Relaxed structures: GaN/In0.0625Al0.8125Ga0.125N on GaN(0001)

Each layer is strained to the substrate's lattice, and an alloy is one quasirandom cell.

A superlattice of the two layers (Al19Ga27In2N48), relaxed in r2SCAN:
96
Lattice="6.364 0 0 -3.182 5.5114 0 0 0 30.5769" pbc="T T T"
N 1.589 4.589 0.616
N -0.017 1.841 0.655
N 3.19 1.839 0.71
N -1.594 4.571 0.654
Ga 1.58 0.909 1.273
Ga 4.776 0.904 1.304
Ga 0.002 3.673 1.293
Ga 3.174 3.68 1.304
N 1.586 0.913 3.238
N 0.002 3.673 3.249
N 4.773 0.91 3.256
N 3.177 3.676 3.256
Ga 0.001 1.834 3.874
Ga 3.177 1.832 3.869
Ga -1.592 4.592 3.875
Ga 1.588 4.589 3.889
N 0 1.836 5.831
N 3.18 1.835 5.828
N -1.591 4.592 5.832
N 1.59 4.591 5.842
Ga 1.591 0.917 6.46
Ga 4.772 0.92 6.46
Ga -0.003 3.672 6.463
Ga 3.183 3.671 6.46
N 1.592 0.919 8.416
N 4.774 0.922 8.416
N -0.002 3.673 8.418
N 3.185 3.673 8.416
Ga 0.002 1.836 9.046
Ga 3.181 1.837 9.046
Ga -1.591 4.595 9.046
Ga 1.592 4.594 9.034
N 0.004 1.837 11.004
N 3.181 1.838 11.003
N -1.59 4.598 11.003
N 1.593 4.596 10.984
Ga 1.593 0.921 11.644
Ga 4.774 0.915 11.62
Ga 0.007 3.68 11.617
Ga 3.178 3.679 11.62
N 1.594 0.923 13.617
N 4.774 0.911 13.57
N 0.013 3.685 13.566
N 3.174 3.684 13.57
Ga -0.019 1.855 14.197
Ga 3.206 1.854 14.205
Ga -1.588 4.572 14.2
Ga 1.592 4.596 14.235
N -0.13 1.919 16.138
N -1.588 4.445 16.142
N 3.314 1.917 16.152
N 1.591 4.595 16.223
In 1.588 0.922 16.781
Al 4.779 0.934 16.776
Al -0.011 3.67 16.784
Al 3.195 3.676 16.78
N 4.814 0.907 18.683
N -0.005 3.672 18.703
N 3.188 3.718 18.691
N 1.553 0.902 18.898
Al -0.016 1.85 19.346
Ga 3.202 1.847 19.338
Al -1.587 4.578 19.34
Al 1.588 4.598 19.277
N -0.014 1.844 21.243
N -1.558 4.6 21.226
N 1.551 4.617 21.173
N 3.189 1.803 21.28
Al 1.582 0.915 21.807
Al 4.777 0.908 21.814
Al 0.006 3.679 21.802
Ga 3.168 3.687 21.817
N 1.589 0.916 23.723
N 4.777 0.901 23.697
N 0.014 3.681 23.687
N 3.17 3.683 23.753
Al -0.019 1.85 24.26
Al 3.203 1.841 24.268
Al -1.582 4.571 24.27
Al 1.584 4.594 24.311
N -0.127 1.914 26.134
N 3.312 1.906 26.144
N -1.583 4.445 26.141
N 1.587 4.591 26.219
In 1.589 0.918 26.797
Al 4.779 0.93 26.783
Al -0.011 3.665 26.794
Al 3.197 3.669 26.777
N 4.812 0.9 28.692
N -0.003 3.668 28.714
N 3.188 3.712 28.688
N 1.556 0.896 28.909
Al -0.017 1.845 29.346
Ga 3.204 1.847 29.347
Al -1.591 4.569 29.344
Al 1.592 4.59 29.286
